Relaxed structures: Pm-3m HfRu(100) on P6/mmm BaAg5(10-10)

8 cells of HfRu(100) on 3 of BaAg5(10-10), with [011] along [0001]; the film is strained by −0.3% and −4.0% in the plane and +1.6% along its normal. The learned potential PET-MAD placed the film on the substrate, for up to three pairs of terminations. DFT then relaxed up to 6 Å on each side of the interface, with the rest of the substrate held and the rest of the film rigid, and the same atoms of each slab alone.

The interface (45 Ag, 9 Ba, 32 Hf and 32 Ru atoms), relaxed in r2SCAN+rVV10:
118
Lattice="4.5406 0 0 0 17.4748 0 0 0 40.32" pbc="T T F"
Ba 0.004 2.912 6.921
Ba 0.004 8.737 6.921
Ba 0.004 14.562 6.921
Ag 2.266 -0.001 7.081
Ag 2.266 5.823 7.081
Ag 2.266 11.648 7.081
Ag 4.537 0.003 8.741
Ag 4.537 5.828 8.741
Ag 4.537 11.653 8.741
Ag 2.268 1.475 9.512
Ag 2.268 4.35 9.517
Ag 2.268 7.3 9.512
Ag 2.268 10.175 9.517
Ag 2.268 13.125 9.512
Ag 2.268 15.999 9.517
Ag 4.538 2.913 10.323
Ag 4.538 8.738 10.323
Ag 4.538 14.563 10.323
Ba 0 0 12.031
Ag 2.27 2.912 12.031
Ba 0 5.825 12.031
Ag 2.27 8.737 12.031
Ba 0 11.65 12.031
Ag 2.27 14.562 12.031
Ag 0 2.912 13.713
Ag 0 8.737 13.713
Ag 0 14.562 13.713
Ag 2.27 1.456 14.553
Ag 2.27 4.369 14.553
Ag 2.27 7.281 14.553
Ag 2.27 10.194 14.553
Ag 2.27 13.106 14.553
Ag 2.27 16.019 14.553
Ag 0 0 15.394
Ag 0 5.825 15.394
Ag 0 11.65 15.394
Ag 2.27 0.131 16.948
Ag 2.27 5.692 16.948
Ba 0.001 2.911 17.037
Ba 4.54 8.861 17.236
Ba 4.54 14.438 17.235
Ag 2.269 11.649 17.487
Ag 0 0.245 18.67
Ag 0 5.574 18.666
Ag 2.27 7.17 19.157
Ag 2.27 16.131 19.161
Ag 2.27 1.34 19.791
Ag 2.27 4.49 19.803
Ag 0.001 11.648 19.902
Ag 2.271 9.792 19.967
Ag 2.271 13.505 19.97
Ag 0 2.91 20.294
Ag 0 7.659 20.444
Ag 0 15.626 20.442
Hf 0 0.642 22.105
Hf 0 5.171 22.107
Hf 2.27 2.906 22.183
Hf 2.27 7.426 22.193
Hf 0 9.667 22.241
Hf 2.271 11.645 22.179
Hf 0 13.622 22.243
Hf 2.27 15.861 22.192
Ru 2.27 0.688 23.732
Ru 2.27 5.124 23.733
Ru 0 2.906 23.754
Ru 0 7.307 23.799
Ru 0 15.98 23.798
Ru 2.27 9.489 23.862
Ru 0 11.643 23.937
Ru 2.27 13.798 23.863
Hf 0 0.72 25.44
Hf 0 5.092 25.44
Hf 2.27 2.906 25.45
Hf 2.27 7.269 25.472
Hf 0 9.449 25.516
Hf 2.27 11.643 25.533
Hf 0 13.837 25.517
Hf 2.27 16.018 25.472
Ru 2.27 0.728 27.071
Ru 0 2.906 27.065
Ru 2.27 5.084 27.071
Ru 0 7.262 27.09
Ru 2.27 9.449 27.111
Ru 0 11.643 27.127
Ru 2.27 13.838 27.111
Ru 0 16.025 27.09
Hf 0 0.722 28.762
Hf 2.27 2.906 28.762
Hf 0 5.091 28.762
Hf 2.27 7.275 28.762
Hf 0 9.459 28.762
Hf 2.27 11.644 28.762
Hf 0 13.828 28.762
Hf 2.27 16.012 28.762
Ru 2.271 0.718 30.321
Ru 0 2.903 30.321
Ru 2.271 5.087 30.321
Ru 0 7.271 30.321
Ru 2.271 9.456 30.321
Ru 0 11.64 30.321
Ru 2.271 13.824 30.321
Ru 0 16.009 30.321
Hf 0 0.716 32.046
Hf 2.271 2.901 32.046
Hf 0 5.085 32.046
Hf 2.271 7.27 32.046
Hf 0 9.454 32.046
Hf 2.271 11.638 32.046
Hf 0 13.823 32.046
Hf 2.271 16.007 32.046
Ru 2.27 0.715 33.403
Ru 0 2.899 33.403
Ru 2.27 5.084 33.403
Ru 0 7.268 33.403
Ru 2.27 9.452 33.403
Ru 0 11.637 33.403
Ru 2.27 13.821 33.403
Ru 0 16.005 33.403

The strained slab of Pm-3m HfRu(100) alone (32 Hf and 32 Ru atoms), relaxed in r2SCAN+rVV10:
64
Lattice="4.5406 0 0 0 17.4748 0 0 0 25.6" pbc="T T F"
Hf 0.001 0.723 7.258
Hf 2.272 2.907 7.258
Hf 0.001 5.092 7.258
Hf 2.272 7.276 7.258
Hf 0.001 9.46 7.258
Hf 2.271 11.644 7.258
Hf 0.001 13.828 7.258
Hf 2.272 16.013 7.258
Ru 2.271 0.723 8.788
Ru 0 2.908 8.788
Ru 2.271 5.092 8.788
Ru 0 7.276 8.788
Ru 2.271 9.461 8.788
Ru 0.001 11.645 8.788
Ru 2.271 13.829 8.788
Ru 0 16.014 8.788
Hf 0.001 0.723 10.499
Hf 2.271 2.908 10.499
Hf 0.001 5.092 10.499
Hf 2.271 7.276 10.499
Hf 0.001 9.461 10.499
Hf 2.271 11.645 10.499
Hf 0.001 13.829 10.499
Hf 2.271 16.014 10.499
Ru 2.271 0.723 12.099
Ru 0 2.908 12.099
Ru 2.271 5.092 12.099
Ru 0 7.277 12.099
Ru 2.271 9.461 12.099
Ru 0 11.645 12.099
Ru 2.271 13.83 12.099
Ru 0 16.014 12.099
Hf 0 0.724 13.77
Hf 2.27 2.908 13.77
Hf 0 5.093 13.77
Hf 2.27 7.277 13.77
Hf 0 9.461 13.77
Hf 2.27 11.646 13.77
Hf 0 13.83 13.77
Hf 2.27 16.015 13.77
Ru 2.27 0.72 15.329
Ru 0 2.905 15.329
Ru 2.27 5.089 15.329
Ru 0 7.273 15.329
Ru 2.27 9.458 15.329
Ru 0 11.642 15.329
Ru 2.27 13.826 15.329
Ru 0 16.011 15.329
Hf 0 0.719 17.054
Hf 2.271 2.903 17.054
Hf 0 5.087 17.054
Hf 2.271 7.272 17.054
Hf 0 9.456 17.054
Hf 2.271 11.64 17.054
Hf 0 13.825 17.054
Hf 2.271 16.009 17.054
Ru 2.27 0.717 18.411
Ru 0 2.901 18.411
Ru 2.27 5.086 18.411
Ru 0 7.27 18.411
Ru 2.27 9.454 18.411
Ru 0 11.639 18.411
Ru 2.27 13.823 18.411
Ru 0 16.008 18.411

The interface (45 Ag, 9 Ba, 32 Hf and 32 Ru atoms), relaxed in r2SCAN+rVV10:
118
Lattice="4.5406 0 0 0 17.4748 0 0 0 40.32" pbc="T T F"
Ba 0.004 2.912 6.999
Ba 0.004 8.737 6.999
Ba 0.004 14.562 6.999
Ag 2.266 -0.001 7.159
Ag 2.266 5.823 7.159
Ag 2.266 11.648 7.159
Ag 4.537 0.003 8.82
Ag 4.537 5.828 8.82
Ag 4.537 11.653 8.82
Ag 2.268 1.475 9.591
Ag 2.268 4.35 9.595
Ag 2.268 7.3 9.591
Ag 2.268 10.175 9.595
Ag 2.268 13.125 9.591
Ag 2.268 15.999 9.595
Ag 4.538 2.913 10.402
Ag 4.538 8.738 10.402
Ag 4.538 14.563 10.402
Ba 0 0 12.11
Ag 2.27 2.912 12.11
Ba 0 5.825 12.11
Ag 2.27 8.737 12.11
Ba 0 11.65 12.11
Ag 2.27 14.562 12.11
Ag 0 2.912 13.791
Ag 0 8.737 13.791
Ag 0 14.562 13.791
Ag 2.27 1.456 14.632
Ag 2.27 4.369 14.632
Ag 2.27 7.281 14.632
Ag 2.27 10.194 14.632
Ag 2.27 13.106 14.632
Ag 2.27 16.019 14.632
Ag 0 0 15.473
Ag 0 5.825 15.473
Ag 0 11.65 15.473
Ag 2.271 0.151 17.024
Ag 2.271 5.672 17.024
Ba 0.003 2.911 17.104
Ba 0.001 8.934 17.358
Ba 0.001 14.364 17.356
Ag 2.272 11.649 17.993
Ag 0.001 0.26 18.725
Ag 0.001 5.561 18.724
Ag 2.271 7.197 19.18
Ag 2.271 16.098 19.179
Ag 2.271 1.247 19.967
Ag 2.271 4.571 19.965
Ag 0.001 11.648 20.035
Ag 2.272 9.722 20.155
Ag 2.272 13.573 20.155
Ag 0.001 2.91 20.289
Ag 0.001 7.628 20.461
Ag 0.001 15.667 20.461
Ru 0.001 0.683 22.006
Ru 0.001 5.136 22.006
Ru 2.272 7.332 22.049
Ru 2.272 15.963 22.049
Ru 2.272 2.91 22.098
Ru 0.002 9.631 22.119
Ru 2.272 11.647 22.107
Ru 0.002 13.664 22.12
Hf 2.272 0.705 23.434
Hf 2.272 5.115 23.434
Hf 0.001 2.91 23.455
Hf 0.002 7.304 23.469
Hf 2.272 9.463 23.496
Hf 2.272 13.831 23.496
Hf 0.001 15.99 23.469
Hf 0.002 11.647 23.604
Ru 0.001 0.72 25.172
Ru 2.272 2.91 25.18
Ru 0.001 5.099 25.172
Ru 2.272 7.274 25.188
Ru 0.001 9.458 25.222
Ru 2.272 11.647 25.237
Ru 0.001 13.836 25.223
Ru 2.272 16.02 25.188
Hf 2.272 0.731 26.75
Hf 2.272 5.088 26.75
Hf 0.001 2.91 26.753
Hf 0.002 7.268 26.765
Hf 2.272 9.453 26.779
Hf 0.002 11.647 26.806
Hf 2.272 13.842 26.779
Hf 0.002 16.026 26.765
Ru 0.002 0.725 28.424
Ru 2.272 2.91 28.424
Ru 0.002 5.094 28.424
Ru 2.272 7.278 28.424
Ru 0.002 9.463 28.424
Ru 2.272 11.647 28.424
Ru 0.002 13.831 28.424
Ru 2.272 16.016 28.424
Hf 2.274 0.725 30.054
Hf 0.004 2.909 30.054
Hf 2.274 5.094 30.054
Hf 0.004 7.278 30.054
Hf 2.274 9.462 30.054
Hf 0.004 11.647 30.054
Hf 2.274 13.831 30.054
Hf 0.004 16.015 30.054
Ru 0.002 0.722 31.754
Ru 2.273 2.906 31.754
Ru 0.002 5.09 31.754
Ru 2.273 7.275 31.754
Ru 0.002 9.459 31.754
Ru 2.273 11.643 31.754
Ru 0.002 13.828 31.754
Ru 2.273 16.012 31.754
Hf 2.277 0.728 33.356
Hf 0.007 2.913 33.356
Hf 2.277 5.097 33.356
Hf 0.007 7.282 33.356
Hf 2.277 9.466 33.356
Hf 0.007 11.65 33.356
Hf 2.277 13.835 33.356
Hf 0.007 16.019 33.356

The strained slab of Pm-3m HfRu(100) alone (32 Hf and 32 Ru atoms), relaxed in r2SCAN+rVV10:
64
Lattice="4.5406 0 0 0 17.4748 0 0 0 25.6" pbc="T T F"
Ru 0.001 0.726 7.188
Ru 2.271 2.91 7.188
Ru 0.001 5.095 7.188
Ru 2.271 7.279 7.188
Ru 0.001 9.463 7.188
Ru 2.271 11.648 7.188
Ru 0.001 13.832 7.188
Ru 2.271 16.017 7.188
Hf 2.272 0.727 8.548
Hf 0.001 2.911 8.548
Hf 2.272 5.095 8.548
Hf 0.001 7.28 8.548
Hf 2.272 9.464 8.548
Hf 0.001 11.648 8.548
Hf 2.272 13.833 8.547
Hf 0.001 16.017 8.548
Ru 0.001 0.727 10.265
Ru 2.271 2.911 10.265
Ru 0.001 5.096 10.264
Ru 2.271 7.28 10.265
Ru 0.001 9.464 10.265
Ru 2.271 11.649 10.265
Ru 0.001 13.833 10.264
Ru 2.271 16.017 10.265
Hf 2.271 0.728 11.83
Hf 0.001 2.912 11.83
Hf 2.271 5.096 11.83
Hf 0.001 7.281 11.83
Hf 2.271 9.465 11.83
Hf 0.001 11.649 11.83
Hf 2.271 13.834 11.83
Hf 0.001 16.018 11.83
Ru 0.001 0.728 13.488
Ru 2.271 2.912 13.488
Ru 0.001 5.096 13.488
Ru 2.271 7.281 13.488
Ru 0.001 9.465 13.488
Ru 2.271 11.649 13.488
Ru 0.001 13.834 13.488
Ru 2.271 16.018 13.488
Hf 2.274 0.727 15.118
Hf 0.003 2.912 15.118
Hf 2.274 5.096 15.118
Hf 0.003 7.28 15.118
Hf 2.274 9.465 15.118
Hf 0.003 11.649 15.118
Hf 2.274 13.833 15.118
Hf 0.003 16.018 15.118
Ru 0.002 0.724 16.818
Ru 2.272 2.908 16.818
Ru 0.002 5.093 16.818
Ru 2.272 7.277 16.818
Ru 0.002 9.461 16.818
Ru 2.272 11.646 16.818
Ru 0.002 13.83 16.818
Ru 2.272 16.015 16.818
Hf 2.277 0.731 18.419
Hf 0.006 2.915 18.419
Hf 2.277 5.099 18.419
Hf 0.006 7.284 18.419
Hf 2.277 9.468 18.419
Hf 0.006 11.653 18.419
Hf 2.277 13.837 18.419
Hf 0.006 16.021 18.419

The interface (45 Ag, 9 Ba, 32 Hf and 32 Ru atoms), relaxed in r2SCAN+rVV10:
118
Lattice="4.5406 0 0 0 17.4748 0 0 0 40.32" pbc="T T F"
Ag 4.536 0.002 6.789
Ag 4.536 5.827 6.789
Ag 4.536 11.652 6.789
Ag 2.267 1.421 7.538
Ag 2.267 4.408 7.537
Ag 2.267 7.246 7.538
Ag 2.267 10.233 7.537
Ag 2.267 13.071 7.538
Ag 2.267 16.058 7.537
Ag 4.536 2.915 8.134
Ag 4.536 8.74 8.134
Ag 4.536 14.565 8.134
Ba 4.534 0 9.979
Ag 2.269 2.914 9.972
Ba 4.534 5.824 9.979
Ag 2.269 8.739 9.972
Ba 4.534 11.649 9.979
Ag 2.269 14.564 9.972
Ag 0 2.912 11.643
Ag 0 8.737 11.643
Ag 0 14.562 11.643
Ag 2.27 1.456 12.484
Ag 2.27 4.369 12.484
Ag 2.27 7.281 12.484
Ag 2.27 10.194 12.484
Ag 2.27 13.106 12.484
Ag 2.27 16.019 12.484
Ag 0 0 13.325
Ag 0 5.825 13.325
Ag 0 11.65 13.325
Ag 2.27 0 15.006
Ba 0 2.912 15.006
Ag 2.27 5.825 15.006
Ba 0 8.737 15.006
Ag 2.27 11.65 15.006
Ba 0 14.562 15.006
Ag 4.538 5.825 16.614
Ag 4.538 0.071 17.001
Ag 4.537 11.588 17
Ag 2.27 13.204 17.206
Ag 2.271 15.93 17.216
Ag 2.265 1.639 17.4
Ag 2.264 10.024 17.41
Ag 2.265 4.39 17.611
Ag 2.265 7.274 17.609
Ag 0.002 14.563 18.131
Ag 4.53 2.602 18.794
Ag 4.529 9.099 18.818
Ba 4.525 5.85 19.941
Ba 2.242 11.992 20.076
Ba 2.237 17.187 20.077
Ag 2.254 3.361 20.332
Ag 2.254 8.339 20.333
Ag 4.506 14.595 20.724
Ru 4.517 3.593 22.17
Ru 2.247 5.855 22.186
Ru 4.517 8.117 22.167
Ru 2.239 14.593 22.338
Ru 2.244 1.505 22.354
Ru 2.244 10.204 22.352
Ru 4.513 12.408 22.372
Ru 4.513 16.779 22.373
Hf 4.515 5.856 23.596
Hf 4.514 1.522 23.722
Hf 2.245 3.691 23.656
Hf 2.245 8.02 23.655
Hf 4.514 10.188 23.72
Hf 2.243 12.411 23.756
Hf 4.512 14.593 23.769
Hf 2.243 16.774 23.757
Ru 2.243 1.499 25.438
Ru 4.514 3.694 25.393
Ru 2.244 5.855 25.378
Ru 4.514 8.017 25.392
Ru 2.243 10.212 25.437
Ru 4.513 12.393 25.455
Ru 2.243 14.593 25.457
Ru 4.513 16.793 25.456
Hf 4.514 1.502 27.001
Hf 2.244 3.685 26.98
Hf 4.514 5.856 26.971
Hf 2.244 8.026 26.979
Hf 4.514 10.209 27.001
Hf 2.243 12.398 27.016
Hf 4.513 14.593 27.018
Hf 2.243 16.788 27.016
Ru 2.244 1.487 28.655
Ru 4.514 3.671 28.655
Ru 2.244 5.855 28.655
Ru 4.514 8.04 28.655
Ru 2.244 10.224 28.655
Ru 4.514 12.409 28.655
Ru 2.244 14.593 28.655
Ru 4.514 16.777 28.655
Hf 4.516 1.486 30.285
Hf 2.246 3.671 30.285
Hf 4.516 5.855 30.285
Hf 2.246 8.04 30.285
Hf 4.516 10.224 30.285
Hf 2.246 12.408 30.285
Hf 4.516 14.593 30.285
Hf 2.246 16.777 30.285
Ru 2.244 1.483 31.985
Ru 4.514 3.668 31.985
Ru 2.244 5.852 31.985
Ru 4.514 8.036 31.985
Ru 2.244 10.221 31.985
Ru 4.514 12.405 31.985
Ru 2.244 14.589 31.985
Ru 4.514 16.774 31.985
Hf 4.519 1.49 33.587
Hf 2.249 3.675 33.587
Hf 4.519 5.859 33.587
Hf 2.249 8.043 33.587
Hf 4.519 10.227 33.587
Hf 2.249 12.412 33.587
Hf 4.519 14.596 33.587
Hf 2.249 16.781 33.587
